Relaxed structures from a DFT study of Si on Al's site at the inversion domain boundary of the type IDB* on (10-10) in AlN (P63mc)

They can include metastable forms and reference structures, such as a clean host or a free molecule. Learned potentials proposed many of the starting structures, and made any amorphous part.

A guest at one site (Al167N168Si, charge +1), relaxed in r2SCAN:
336
Lattice="9.3213 0 0 0 9.9579 0 0 0 37.7299" pbc="T T T"
N 3.108 3.038 0.877
N 6.214 3.039 0.886
N 9.32 3.038 0.877
Al -0.001 4.939 0.863
Al 3.107 4.939 0.863
Al 6.214 4.939 0.867
N -0.001 8.017 0.874
N 3.107 8.017 0.874
N 6.214 8.017 0.877
Al 3.108 9.916 0.86
Al 6.214 9.918 0.862
Al 9.32 9.916 0.86
N 1.553 0.547 1.769
N 4.66 0.549 1.772
N 7.768 0.549 1.772
Al 1.553 2.446 1.752
Al 4.658 2.448 1.765
Al 7.77 2.448 1.764
N 1.553 5.526 1.773
N 4.659 5.525 1.776
N 7.769 5.525 1.776
Al 1.553 7.425 1.755
Al 4.659 7.425 1.758
Al 7.768 7.425 1.758
Al 1.553 9.908 3.546
N 1.553 3.039 3.563
N 4.651 3.037 3.586
N 7.776 3.037 3.586
Al 1.553 4.941 3.555
Al 4.66 4.941 3.561
Al 7.767 4.941 3.561
N 1.553 8.009 3.564
N 4.657 8.013 3.567
N 7.771 8.013 3.567
Al 4.663 9.913 3.55
Al 7.765 9.913 3.55
Al 0.015 2.435 4.434
Al 3.092 2.435 4.434
Al 6.214 2.438 4.448
Al 0.001 7.42 4.448
Al 3.105 7.42 4.448
Al 6.214 7.423 4.445
N 0.002 0.549 4.454
N 3.105 0.549 4.454
N 6.214 0.544 4.458
N 0.003 5.515 4.475
N 3.104 5.515 4.475
N 6.214 5.527 4.461
N 6.214 3.047 6.247
N 6.214 8.02 6.25
Al 3.126 9.916 6.234
Al 9.302 9.916 6.234
N 0.097 3.011 6.307
N 3.01 3.011 6.307
Al 0.017 4.948 6.269
Al 3.09 4.948 6.269
Al 6.214 4.941 6.252
N 0.007 8.038 6.253
N 3.099 8.038 6.253
Al 6.214 9.91 6.25
N 4.658 0.549 7.114
N 7.769 0.549 7.114
N 1.553 0.637 7.085
Si 1.553 2.421 7.117
Al 4.664 2.459 7.125
Al 7.764 2.459 7.125
N 1.553 5.533 7.132
N 4.652 5.505 7.12
N 7.776 5.505 7.12
Al 1.553 7.437 7.115
Al 4.658 7.438 7.115
Al 7.769 7.438 7.115
N 1.553 2.58 8.878
Al 1.553 0.623 9.002
Al 4.665 0.64 9.001
Al 7.763 0.64 9.001
N 4.661 2.564 8.987
N 7.767 2.564 8.987
Al 1.553 5.644 9.011
Al 4.661 5.624 9.005
Al 7.767 5.624 9.005
N 4.659 7.542 8.988
N 7.769 7.542 8.988
N 1.553 7.564 8.987
Al 3.118 3.159 9.845
Al 9.31 3.159 9.845
N 0.004 0.065 9.852
N 3.103 0.065 9.852
N 6.214 0.056 9.861
Al 6.214 3.15 9.863
N 0.005 5.038 9.86
N 3.102 5.038 9.86
N 6.214 5.037 9.863
Al 3.11 8.127 9.863
Al 6.214 8.122 9.861
Al 9.317 8.127 9.863
N 0.011 2.555 11.625
N 3.096 2.555 11.625
N 6.214 2.553 11.648
N 0 7.536 11.65
N 3.107 7.536 11.65
Al 0.001 0.657 11.667
Al 3.105 0.657 11.667
Al 6.214 0.656 11.668
Al 0 5.639 11.671
Al 3.107 5.639 11.671
Al 6.214 5.637 11.67
N 6.214 7.534 11.652
N 1.553 0.065 12.545
N 4.658 0.066 12.544
N 7.77 0.066 12.544
Al 4.657 3.141 12.55
Al 7.771 3.141 12.55
N 1.553 5.045 12.548
N 4.659 5.041 12.546
N 7.769 5.041 12.546
Al 1.553 3.146 12.553
Al 1.553 8.121 12.559
Al 4.661 8.121 12.558
Al 7.767 8.121 12.558
N 1.553 2.552 14.334
N 4.657 2.552 14.333
N 7.771 2.552 14.333
N 1.553 7.532 14.341
N 4.66 7.531 14.341
N 7.768 7.531 14.341
Al 1.553 0.652 14.353
Al 4.659 0.652 14.352
Al 7.769 0.652 14.352
Al 1.553 5.633 14.356
Al 4.66 5.631 14.354
Al 7.768 5.631 14.354
N 0 0.062 15.237
N 3.107 0.062 15.237
N 6.214 0.062 15.236
Al 0 3.141 15.247
Al 3.106 3.141 15.247
Al 6.214 3.14 15.243
N 0 5.041 15.239
N 3.107 5.041 15.239
N 6.214 5.04 15.237
Al 0 8.12 15.249
Al 3.107 8.12 15.249
Al 6.214 8.119 15.249
Al 0 0.65 17.043
Al 3.107 0.65 17.043
Al 6.214 0.65 17.041
N 0 2.55 17.031
N 3.107 2.55 17.031
N 6.214 2.55 17.028
Al 0 5.629 17.043
Al 3.107 5.629 17.043
Al 6.214 5.629 17.042
N 0 7.529 17.033
N 3.107 7.529 17.033
N 6.214 7.529 17.033
N 1.553 0.06 17.93
N 4.661 0.06 17.93
N 7.767 0.06 17.93
Al 1.553 3.139 17.938
Al 4.661 3.139 17.937
Al 7.767 3.139 17.937
N 1.553 5.039 17.931
N 4.661 5.039 17.93
N 7.767 5.039 17.93
Al 1.553 8.118 17.939
Al 4.661 8.118 17.939
Al 7.767 8.118 17.939
Al 1.553 0.649 19.733
Al 4.661 0.649 19.732
Al 7.767 0.649 19.732
N 1.553 2.549 19.725
N 4.661 2.549 19.724
N 7.767 2.549 19.724
Al 1.553 5.628 19.733
Al 4.661 5.628 19.733
Al 7.767 5.628 19.733
N 1.553 7.528 19.726
N 4.661 7.528 19.725
N 7.768 7.528 19.725
N 0 0.06 20.623
N 3.107 0.06 20.623
N 6.214 0.06 20.623
Al 0 3.139 20.627
Al 3.107 3.139 20.627
Al 6.214 3.139 20.627
N 0 5.038 20.623
N 3.107 5.038 20.623
N 6.214 5.038 20.623
Al 0 8.118 20.628
Al 3.107 8.118 20.628
Al 6.214 8.118 20.628
Al 0 0.648 22.424
Al 3.107 0.648 22.424
Al 6.214 0.648 22.424
N 0 2.549 22.418
N 3.107 2.549 22.418
N 6.214 2.549 22.418
Al 0 5.627 22.424
Al 3.107 5.627 22.424
Al 6.214 5.627 22.424
N 0 7.528 22.418
N 3.107 7.528 22.418
N 6.214 7.528 22.418
N 1.553 0.06 23.316
N 4.66 0.06 23.316
N 7.768 0.06 23.316
Al 1.553 3.142 23.313
Al 4.661 3.142 23.313
Al 7.768 3.142 23.313
N 1.553 5.039 23.316
N 4.66 5.039 23.316
N 7.768 5.039 23.316
Al 1.553 8.121 23.313
Al 4.66 8.121 23.313
Al 7.768 8.121 23.313
Al 1.553 0.653 25.119
Al 4.66 0.653 25.119
Al 7.768 0.653 25.119
N 1.553 2.543 25.108
N 4.66 2.543 25.108
N 7.768 2.543 25.108
Al 1.553 5.632 25.119
Al 4.66 5.632 25.119
Al 7.768 5.632 25.119
N 1.553 7.522 25.108
N 4.66 7.522 25.108
N 7.768 7.522 25.108
N 0 0.071 25.983
N 3.107 0.071 25.983
N 6.214 0.071 25.983
Al 0 3.129 25.978
Al 3.107 3.129 25.978
Al 6.214 3.129 25.978
N 0 5.05 25.983
N 3.107 5.05 25.983
N 6.214 5.05 25.983
Al 0 8.108 25.978
Al 3.107 8.108 25.978
Al 6.214 8.108 25.978
N 0 3.032 27.86
N 3.107 3.032 27.86
N 6.214 3.032 27.86
Al 0 4.953 27.863
Al 3.107 4.953 27.863
Al 6.214 4.953 27.863
N 0 8.011 27.86
N 3.107 8.011 27.86
N 6.214 8.011 27.86
Al 0 9.932 27.863
Al 3.107 9.932 27.863
Al 6.214 9.932 27.863
N 1.553 0.559 28.735
N 4.66 0.559 28.735
N 7.768 0.559 28.735
Al 1.553 2.45 28.722
Al 4.66 2.45 28.722
Al 7.768 2.45 28.722
N 1.553 5.538 28.735
N 4.66 5.538 28.735
N 7.768 5.538 28.735
Al 1.553 7.428 28.722
Al 4.66 7.428 28.722
Al 7.768 7.428 28.722
N 1.553 3.042 30.528
N 4.66 3.042 30.527
N 7.767 3.042 30.527
Al 1.553 4.939 30.528
Al 4.66 4.939 30.528
Al 7.767 4.939 30.528
N 1.553 8.021 30.527
N 4.66 8.021 30.527
N 7.767 8.021 30.527
Al 1.553 9.918 30.528
Al 4.66 9.918 30.527
Al 7.767 9.918 30.527
N 0 0.553 31.425
N 3.107 0.553 31.425
N 6.214 0.553 31.425
Al 0 2.454 31.418
Al 3.107 2.454 31.418
Al 6.214 2.454 31.417
N 0 5.532 31.425
N 3.107 5.532 31.425
N 6.214 5.532 31.425
Al 0 7.433 31.417
Al 3.107 7.433 31.417
Al 6.214 7.433 31.417
N -0.001 3.042 33.221
N 3.107 3.042 33.221
N 6.214 3.042 33.22
Al -0.001 4.942 33.213
Al 3.107 4.942 33.213
Al 6.214 4.942 33.213
N -0.001 8.021 33.22
N 3.107 8.021 33.22
N 6.214 8.021 33.22
Al -0.001 9.921 33.213
Al 3.107 9.921 33.213
Al 6.214 9.921 33.213
N 1.553 0.552 34.117
N 4.661 0.552 34.117
N 7.767 0.552 34.118
Al 1.553 2.452 34.109
Al 4.661 2.452 34.109
Al 7.767 2.452 34.11
N 1.553 5.531 34.118
N 4.661 5.531 34.119
N 7.767 5.531 34.119
Al 1.553 7.431 34.108
Al 4.661 7.431 34.108
Al 7.767 7.431 34.108
N 1.553 3.041 35.914
N 4.661 3.041 35.915
N 7.766 3.041 35.915
Al 1.553 4.941 35.903
Al 4.661 4.941 35.904
Al 7.767 4.941 35.904
N 1.553 8.019 35.912
N 4.661 8.02 35.912
N 7.767 8.019 35.912
Al 1.553 9.919 35.901
Al 4.661 9.92 35.902
Al 7.767 9.92 35.902
N -0.001 0.551 36.809
N 3.107 0.551 36.809
N 6.214 0.551 36.811
Al 3.108 2.45 36.798
Al 6.214 2.451 36.803
Al 9.32 2.45 36.798
N 0 5.529 36.811
N 3.107 5.529 36.811
N 6.214 5.529 36.814
Al -0.001 7.429 36.797
Al 3.107 7.429 36.797
Al 6.214 7.429 36.799

A guest at one site (Al167N168Si, charge +1), relaxed in r2SCAN:
336
Lattice="9.3213 0 0 0 9.9579 0 0 0 37.7299" pbc="T T T"
N 0 3.043 0.874
N 3.105 3.042 0.877
N 6.216 3.042 0.877
Al 0 4.943 0.861
Al 3.107 4.943 0.862
Al 6.214 4.943 0.862
N 0 8.021 0.876
N 3.105 8.024 0.876
N 6.215 8.024 0.876
Al 0 9.919 0.865
Al 3.104 9.923 0.868
Al 6.216 9.923 0.868
N 1.543 0.554 1.791
N 4.66 0.554 1.773
N 7.777 0.554 1.791
Al 1.55 2.455 1.759
Al 4.66 2.453 1.758
Al 7.77 2.455 1.759
N 1.552 5.53 1.773
N 4.66 5.532 1.769
N 7.768 5.53 1.773
Al 1.554 7.429 1.755
Al 4.66 7.431 1.757
Al 7.767 7.429 1.755
N 1.545 3.035 3.569
N 4.66 3.042 3.564
N 7.776 3.035 3.569
Al 1.553 4.945 3.556
Al 4.66 4.943 3.552
Al 7.768 4.945 3.556
N 1.553 8.024 3.567
N 4.66 8.022 3.564
N 7.767 8.024 3.567
Al 1.569 9.914 3.564
Al 4.66 9.922 3.553
Al 7.751 9.914 3.564
Al 3.108 2.455 4.445
Al 6.212 2.455 4.445
Al 0 7.435 4.429
Al 3.11 7.422 4.445
Al 6.21 7.422 4.445
N 3.107 0.557 4.46
N 6.214 0.556 4.46
Al 0 2.467 4.461
N 0 5.548 4.464
N 3.106 5.528 4.456
N 6.215 5.528 4.456
N 0 0.521 4.565
N 3.099 3.043 6.25
N 6.222 3.043 6.25
N 0 3.066 6.246
N 3.106 8.036 6.245
N 6.215 8.036 6.245
N 0 8.135 6.248
Al 3.112 9.915 6.239
Al 6.209 9.915 6.239
Al 0 4.949 6.252
Al 3.105 4.942 6.252
Al 6.216 4.942 6.252
Si 0 9.912 6.25
N 1.46 0.515 7.064
N 4.66 0.549 7.114
N 7.861 0.515 7.064
Al 1.542 2.484 7.109
Al 4.66 2.474 7.119
Al 7.779 2.484 7.109
N 1.546 5.545 7.108
N 4.66 5.52 7.113
N 7.774 5.545 7.108
Al 4.66 7.439 7.117
Al 1.566 7.455 7.123
Al 7.754 7.455 7.123
Al 1.539 0.631 9.005
Al 4.66 0.645 9.002
Al 7.782 0.631 9.005
N 1.554 2.539 8.972
N 7.767 2.539 8.972
N 4.66 2.562 8.988
Al 1.551 5.627 9.001
Al 4.66 5.615 9.001
Al 7.77 5.627 9.001
N 1.55 7.549 8.988
N 4.66 7.537 8.988
N 7.77 7.549 8.988
N 3.1 0.053 9.843
N 6.22 0.053 9.843
N 0 0.048 9.863
Al 0 3.136 9.856
Al 3.106 3.141 9.858
Al 6.215 3.141 9.858
N 0 5.026 9.853
N 3.101 5.03 9.854
N 6.219 5.03 9.854
Al 0 8.118 9.871
Al 3.109 8.119 9.862
Al 6.211 8.119 9.862
N 0 2.547 11.643
N 3.104 2.546 11.645
N 6.216 2.546 11.645
N 3.106 7.527 11.648
N 6.214 7.527 11.648
Al 0 0.651 11.674
Al 3.104 0.65 11.663
Al 6.216 0.65 11.663
Al 0 5.625 11.668
Al 3.106 5.628 11.666
Al 6.215 5.628 11.666
N 0 7.523 11.653
N 1.554 0.056 12.545
N 4.66 0.057 12.537
N 7.767 0.056 12.545
N 1.553 5.035 12.546
N 4.66 5.035 12.543
N 7.767 5.035 12.546
Al 1.553 3.135 12.556
Al 4.66 3.134 12.553
Al 7.767 3.135 12.556
Al 1.554 8.112 12.559
Al 4.66 8.112 12.556
Al 7.767 8.112 12.559
Al 4.66 0.645 14.349
N 1.553 2.545 14.339
N 4.66 2.545 14.337
N 7.768 2.545 14.339
N 1.553 7.524 14.342
N 4.66 7.524 14.34
N 7.767 7.524 14.342
Al 1.554 0.645 14.353
Al 7.767 0.645 14.353
Al 1.553 5.624 14.353
Al 4.66 5.624 14.351
Al 7.767 5.624 14.353
N 0 0.055 15.237
N 3.108 0.055 15.236
N 6.213 0.055 15.236
Al 0 3.134 15.248
Al 3.107 3.134 15.246
Al 6.213 3.134 15.246
N 0 5.034 15.238
N 3.107 5.034 15.237
N 6.213 5.034 15.237
Al 0 8.113 15.249
Al 3.107 8.113 15.248
Al 6.213 8.113 15.248
Al 0 0.644 17.042
Al 3.107 0.644 17.041
Al 6.213 0.644 17.041
N 0 2.544 17.033
N 3.107 2.544 17.032
N 6.214 2.544 17.032
Al 0 5.623 17.042
Al 3.107 5.623 17.042
Al 6.214 5.623 17.042
N 0 7.523 17.034
N 3.107 7.523 17.033
N 6.214 7.523 17.033
N 1.553 0.055 17.93
N 4.66 0.055 17.93
N 7.767 0.055 17.93
Al 1.553 3.134 17.938
Al 4.66 3.134 17.937
Al 7.767 3.134 17.938
N 1.553 5.034 17.931
N 4.66 5.034 17.931
N 7.767 5.034 17.931
Al 1.553 8.113 17.938
Al 4.66 8.113 17.938
Al 7.767 8.113 17.938
Al 1.553 0.645 19.732
Al 4.66 0.645 19.732
Al 7.767 0.645 19.732
N 1.553 2.545 19.725
N 4.66 2.545 19.725
N 7.767 2.545 19.725
Al 1.553 5.624 19.732
Al 4.66 5.624 19.732
Al 7.767 5.624 19.732
N 1.553 7.524 19.726
N 4.66 7.524 19.726
N 7.767 7.524 19.726
N 0 0.056 20.623
N 3.107 0.056 20.623
N 6.214 0.056 20.623
Al 0 3.135 20.627
Al 3.107 3.135 20.627
Al 6.214 3.135 20.627
N 0 5.035 20.624
N 3.107 5.035 20.624
N 6.214 5.035 20.624
Al 0 8.114 20.627
Al 3.107 8.114 20.628
Al 6.214 8.114 20.628
Al 0 0.646 22.423
Al 3.107 0.646 22.423
Al 6.214 0.646 22.423
N 0 2.547 22.419
N 3.107 2.547 22.419
N 6.214 2.547 22.419
Al 0 5.624 22.423
Al 3.107 5.624 22.423
Al 6.214 5.624 22.423
N 0 7.526 22.419
N 3.107 7.526 22.419
N 6.214 7.526 22.419
N 1.553 0.058 23.317
N 4.66 0.058 23.317
N 7.767 0.058 23.317
Al 1.553 3.14 23.313
Al 4.66 3.14 23.313
Al 7.767 3.14 23.313
N 1.553 5.037 23.317
N 4.66 5.037 23.317
N 7.767 5.037 23.317
Al 1.553 8.119 23.313
Al 4.66 8.119 23.313
Al 7.767 8.119 23.313
Al 1.553 0.653 25.118
Al 4.66 0.653 25.118
Al 7.767 0.653 25.118
N 1.553 2.543 25.109
N 4.66 2.543 25.109
N 7.767 2.543 25.109
Al 1.553 5.631 25.118
Al 4.66 5.631 25.118
Al 7.767 5.631 25.118
N 1.553 7.522 25.109
N 4.66 7.522 25.109
N 7.767 7.522 25.109
N 0 0.071 25.984
N 3.107 0.071 25.984
N 6.214 0.071 25.984
Al 0 3.129 25.978
Al 3.107 3.129 25.977
Al 6.214 3.129 25.977
N 0 5.05 25.984
N 3.107 5.05 25.983
N 6.214 5.05 25.983
Al 0 8.108 25.978
Al 3.107 8.108 25.978
Al 6.214 8.108 25.978
N 0 3.033 27.86
N 3.107 3.033 27.86
N 6.214 3.033 27.86
Al 0 4.954 27.863
Al 3.107 4.954 27.862
Al 6.214 4.954 27.862
N 0 8.012 27.861
N 3.107 8.012 27.861
N 6.214 8.012 27.861
Al 0 9.933 27.863
Al 3.107 9.933 27.863
Al 6.214 9.933 27.863
N 1.553 0.561 28.735
N 4.66 0.561 28.735
N 7.767 0.561 28.735
Al 1.553 2.451 28.722
Al 4.66 2.451 28.722
Al 7.767 2.451 28.722
N 1.553 5.539 28.735
N 4.66 5.539 28.735
N 7.767 5.539 28.735
Al 1.553 7.43 28.722
Al 4.66 7.43 28.722
Al 7.767 7.43 28.722
N 1.553 3.044 30.528
N 4.66 3.044 30.528
N 7.767 3.044 30.528
Al 1.553 4.941 30.527
Al 4.66 4.941 30.527
Al 7.767 4.941 30.527
N 1.553 8.023 30.528
N 4.66 8.023 30.528
N 7.767 8.023 30.528
Al 1.553 9.92 30.528
Al 4.66 9.92 30.528
Al 7.767 9.92 30.528
N 0 0.555 31.426
N 3.107 0.555 31.426
N 6.214 0.555 31.426
Al 0 2.456 31.417
Al 3.107 2.456 31.417
Al 6.214 2.456 31.417
N 0 5.534 31.425
N 3.107 5.534 31.425
N 6.214 5.534 31.425
Al 0 7.435 31.417
Al 3.107 7.435 31.417
Al 6.214 7.435 31.417
N 0 3.045 33.22
N 3.107 3.045 33.221
N 6.214 3.045 33.221
Al 0 4.944 33.212
Al 3.107 4.945 33.213
Al 6.214 4.945 33.213
N 0 8.024 33.22
N 3.107 8.024 33.221
N 6.214 8.024 33.221
Al 0 9.923 33.213
Al 3.107 9.923 33.214
Al 6.214 9.924 33.214
N 1.553 0.555 34.119
N 4.66 0.555 34.122
N 7.768 0.555 34.119
Al 1.553 2.455 34.108
Al 4.66 2.455 34.109
Al 7.767 2.455 34.108
N 1.553 5.534 34.117
N 4.66 5.534 34.118
N 7.767 5.534 34.117
Al 1.553 7.434 34.108
Al 4.66 7.435 34.109
Al 7.767 7.434 34.108
N 1.553 3.044 35.913
N 4.66 3.044 35.915
N 7.767 3.044 35.913
Al 1.553 4.944 35.901
Al 4.66 4.944 35.902
Al 7.767 4.944 35.901
N 1.553 8.024 35.913
N 4.66 8.024 35.914
N 7.768 8.024 35.913
Al 1.553 9.923 35.903
Al 4.66 9.924 35.907
Al 7.768 9.923 35.903
N 0 0.554 36.815
N 3.104 0.555 36.816
N 6.216 0.555 36.816
Al 0 2.455 36.797
Al 3.106 2.455 36.799
Al 6.215 2.455 36.799
N 0 5.533 36.809
N 3.106 5.534 36.81
N 6.214 5.534 36.81
Al 0 7.433 36.797
Al 3.106 7.434 36.798
Al 6.214 7.434 36.798

A guest at one site (Al167N168Si, charge +1), relaxed in r2SCAN:
336
Lattice="9.3213 0 0 0 9.9579 0 0 0 37.7299" pbc="T T T"
N -0.001 3.039 0.872
N 3.097 3.037 0.895
N 6.222 3.037 0.895
Al -0.001 4.941 0.859
Al 3.107 4.94 0.865
Al 6.213 4.94 0.865
N -0.001 8.011 0.872
N 3.104 8.014 0.875
N 6.216 8.014 0.875
Al -0.001 9.908 0.856
Al 3.108 9.912 0.86
Al 6.212 9.912 0.86
Al 1.538 2.437 1.747
Al 7.782 2.437 1.747
N 1.549 0.549 1.768
N 4.66 0.544 1.768
N 7.77 0.549 1.768
Al 4.66 2.44 1.761
N 1.551 5.518 1.778
N 4.66 5.525 1.768
N 7.769 5.518 1.778
Al 1.551 7.426 1.76
Al 4.66 7.425 1.758
Al 7.768 7.426 1.76
Al 1.568 9.925 3.548
Al 7.752 9.925 3.548
N 1.46 3.004 3.612
N 4.66 3.037 3.561
N 7.86 3.004 3.612
Al 4.66 4.943 3.553
Al 1.541 4.954 3.563
Al 7.779 4.954 3.563
N 1.545 8.033 3.563
N 4.66 8.011 3.561
N 7.775 8.033 3.563
Al 4.66 9.911 3.554
Si -0.001 2.434 4.446
N 3.099 5.516 4.449
N 6.221 5.517 4.449
Al -0.001 7.43 4.448
Al 3.105 7.423 4.449
Al 6.215 7.424 4.449
N 3.105 0.551 4.453
N 6.214 0.551 4.453
N -0.001 0.656 4.451
Al 3.112 2.437 4.464
Al 6.207 2.437 4.464
N -0.001 5.54 4.453
N -0.001 3.013 6.126
N 3.107 3.05 6.237
N 6.212 3.05 6.237
Al -0.001 4.95 6.241
N -0.001 8.041 6.231
N 3.104 8.02 6.24
N 6.215 8.02 6.24
Al 3.108 4.94 6.259
Al 6.212 4.94 6.259
Al -0.001 9.923 6.274
Al 3.11 9.908 6.258
Al 6.21 9.908 6.258
N 1.553 0.548 7.106
N 4.66 0.543 7.111
N 7.766 0.548 7.106
Al 1.567 2.456 7.104
Al 4.66 2.462 7.119
Al 7.753 2.456 7.104
N 1.544 5.508 7.111
N 4.66 5.521 7.113
N 7.776 5.508 7.111
Al 1.551 7.439 7.114
Al 4.66 7.441 7.118
Al 7.768 7.439 7.114
Al 1.551 0.646 9.002
Al 4.66 0.642 9.004
Al 7.768 0.646 9.002
N 1.545 2.572 8.966
N 4.66 2.564 8.984
N 7.775 2.572 8.966
Al 1.551 5.621 9.006
Al 4.66 5.624 9.005
Al 7.769 5.621 9.006
N 1.552 7.541 8.981
N 4.66 7.544 8.986
N 7.768 7.541 8.981
N -0.001 0.058 9.856
N 3.103 0.059 9.857
N 6.216 0.059 9.857
Al 3.105 3.148 9.857
Al 6.215 3.148 9.857
Al -0.001 3.15 9.862
N -0.001 5.037 9.863
N 3.105 5.036 9.859
N 6.215 5.036 9.859
Al -0.001 8.124 9.86
Al 3.105 8.125 9.86
Al 6.214 8.125 9.86
N -0.001 2.552 11.646
N 3.104 2.553 11.644
N 6.216 2.553 11.644
N -0.001 7.533 11.65
N 3.105 7.532 11.649
N 6.214 7.532 11.649
Al -0.001 0.654 11.668
Al 3.105 0.656 11.667
Al 6.214 0.656 11.667
Al -0.001 5.636 11.671
Al 3.106 5.635 11.668
Al 6.214 5.635 11.668
N 1.553 0.063 12.547
N 4.66 0.063 12.546
N 7.767 0.063 12.547
N 1.553 5.041 12.549
N 4.66 5.041 12.547
N 7.767 5.041 12.549
Al 1.552 3.141 12.556
Al 4.66 3.14 12.553
Al 7.767 3.141 12.556
Al 1.553 8.119 12.557
Al 4.66 8.119 12.556
Al 7.767 8.119 12.557
N 1.553 2.551 14.341
N 4.66 2.551 14.339
N 7.767 2.551 14.341
N 1.553 7.53 14.342
N 4.66 7.53 14.341
N 7.767 7.53 14.342
Al 1.553 0.651 14.353
Al 4.66 0.651 14.352
Al 7.767 0.651 14.353
Al 1.553 5.63 14.354
Al 4.66 5.63 14.353
Al 7.767 5.63 14.354
N -0.001 0.061 15.24
N 3.106 0.061 15.239
N 6.213 0.061 15.239
Al -0.001 3.14 15.248
Al 3.107 3.139 15.247
Al 6.213 3.139 15.247
N -0.001 5.04 15.24
N 3.107 5.039 15.24
N 6.213 5.039 15.24
Al -0.001 8.118 15.248
Al 3.106 8.118 15.248
Al 6.213 8.118 15.248
Al -0.001 0.65 17.042
Al 3.106 0.649 17.042
Al 6.213 0.649 17.042
N -0.001 2.549 17.035
N 3.106 2.549 17.034
N 6.213 2.549 17.034
Al -0.001 5.628 17.043
Al 3.106 5.628 17.042
Al 6.213 5.628 17.042
N -0.001 7.528 17.035
N 3.106 7.528 17.035
N 6.213 7.528 17.035
N 1.553 0.06 17.933
N 4.66 0.06 17.933
N 7.767 0.06 17.933
Al 1.553 3.139 17.938
Al 4.66 3.139 17.938
Al 7.767 3.139 17.938
N 1.553 5.039 17.933
N 4.66 5.039 17.933
N 7.767 5.039 17.933
Al 1.553 8.118 17.938
Al 4.66 8.118 17.938
Al 7.767 8.118 17.938
Al 1.553 0.649 19.732
Al 4.66 0.649 19.732
Al 7.767 0.649 19.732
N 1.553 2.549 19.727
N 4.66 2.549 19.727
N 7.767 2.549 19.727
Al 1.553 5.628 19.732
Al 4.66 5.628 19.732
Al 7.767 5.628 19.732
N 1.553 7.528 19.728
N 4.66 7.528 19.728
N 7.767 7.528 19.728
N -0.001 0.06 20.625
N 3.106 0.06 20.625
N 6.213 0.06 20.625
Al -0.001 3.139 20.627
Al 3.106 3.139 20.627
Al 6.213 3.139 20.627
N 3.106 5.039 20.626
N 6.213 5.039 20.626
N 9.32 5.039 20.626
Al -0.001 8.118 20.627
Al 3.106 8.118 20.627
Al 6.213 8.118 20.627
Al 3.106 0.649 22.423
Al 6.213 0.649 22.423
Al 9.32 0.649 22.423
N 3.106 2.55 22.42
N 6.213 2.55 22.42
N 9.32 2.55 22.42
Al 3.106 5.628 22.423
Al 6.213 5.628 22.423
Al 9.32 5.628 22.423
N 3.106 7.529 22.421
N 6.213 7.529 22.421
N 9.32 7.529 22.42
N 1.553 0.062 23.318
N 4.66 0.062 23.318
N 7.767 0.062 23.318
Al 1.553 3.143 23.313
Al 4.66 3.143 23.313
Al 7.767 3.143 23.313
N 1.553 5.041 23.318
N 4.66 5.041 23.318
N 7.767 5.041 23.318
Al 1.553 8.122 23.313
Al 4.66 8.122 23.313
Al 7.767 8.122 23.313
Al 1.553 0.655 25.118
Al 4.66 0.655 25.118
Al 7.767 0.655 25.118
N 1.553 2.546 25.111
N 4.66 2.546 25.111
N 7.767 2.546 25.111
Al 1.553 5.634 25.118
Al 4.66 5.634 25.118
Al 7.767 5.634 25.118
N 1.553 7.525 25.11
N 4.66 7.525 25.11
N 7.767 7.525 25.11
N 3.106 0.073 25.985
N 6.213 0.073 25.985
N 9.32 0.073 25.985
Al 3.106 3.132 25.977
Al 6.213 3.132 25.977
Al 9.32 3.132 25.977
N 3.106 5.052 25.985
N 6.213 5.052 25.985
N 9.32 5.052 25.985
Al 3.106 8.111 25.977
Al 6.213 8.111 25.977
Al 9.32 8.111 25.977
N -0.001 3.035 27.862
N 3.106 3.035 27.862
N 6.213 3.035 27.862
Al 3.106 4.955 27.862
Al 6.213 4.955 27.862
Al 9.32 4.955 27.862
N -0.001 8.014 27.862
N 3.106 8.014 27.862
N 6.213 8.014 27.862
Al 3.106 9.934 27.862
Al 6.213 9.934 27.862
Al 9.32 9.934 27.862
N 1.553 0.562 28.737
N 4.66 0.562 28.737
N 7.767 0.562 28.737
Al 1.553 2.452 28.721
Al 4.66 2.452 28.721
Al 7.767 2.452 28.721
N 1.553 5.54 28.737
N 4.66 5.54 28.737
N 7.767 5.54 28.737
Al 1.553 7.431 28.721
Al 4.66 7.431 28.72
Al 7.767 7.431 28.721
N 1.553 3.043 30.53
N 4.66 3.043 30.529
N 7.767 3.043 30.53
Al 1.553 4.941 30.527
Al 4.66 4.941 30.526
Al 7.767 4.941 30.527
N 1.553 8.022 30.529
N 4.66 8.022 30.529
N 7.767 8.022 30.529
Al 1.553 9.92 30.526
Al 4.66 9.92 30.526
Al 7.767 9.92 30.526
N -0.001 0.554 31.426
N 3.106 0.554 31.427
N 6.213 0.554 31.427
Al -0.001 2.455 31.416
Al 3.107 2.455 31.417
Al 6.213 2.455 31.417
N -0.001 5.533 31.426
N 3.106 5.533 31.427
N 6.213 5.533 31.427
Al -0.001 7.434 31.415
Al 3.106 7.434 31.416
Al 6.213 7.434 31.416
N -0.001 3.042 33.223
N 3.107 3.042 33.224
N 6.212 3.042 33.224
Al -0.001 4.942 33.212
Al 3.107 4.942 33.212
Al 6.213 4.942 33.212
N -0.001 8.021 33.221
N 3.107 8.021 33.221
N 6.213 8.021 33.221
Al -0.001 9.92 33.211
Al 3.107 9.921 33.212
Al 6.213 9.921 33.212
N 1.553 0.552 34.118
N 4.66 0.552 34.121
N 7.767 0.552 34.118
Al 1.553 2.451 34.107
Al 4.66 2.452 34.112
Al 7.766 2.451 34.107
N 1.553 5.53 34.119
N 4.66 5.53 34.121
N 7.767 5.53 34.119
Al 1.553 7.431 34.106
Al 4.66 7.431 34.108
Al 7.767 7.431 34.106
N 1.554 3.039 35.916
N 4.66 3.039 35.925
N 7.766 3.039 35.916
Al 1.553 4.94 35.9
Al 4.66 4.94 35.904
Al 7.767 4.94 35.9
N 1.553 8.018 35.912
N 4.66 8.018 35.915
N 7.766 8.018 35.912
Al 1.553 9.917 35.899
Al 4.66 9.918 35.902
Al 7.766 9.917 35.899
N -0.001 0.549 36.809
N 3.105 0.55 36.812
N 6.214 0.55 36.812
Al -0.001 2.448 36.791
Al 3.104 2.449 36.804
Al 6.216 2.449 36.804
N -0.001 5.527 36.81
N 3.105 5.526 36.813
N 6.215 5.526 36.813
Al -0.001 7.427 36.793
Al 3.106 7.427 36.797
Al 6.214 7.427 36.797
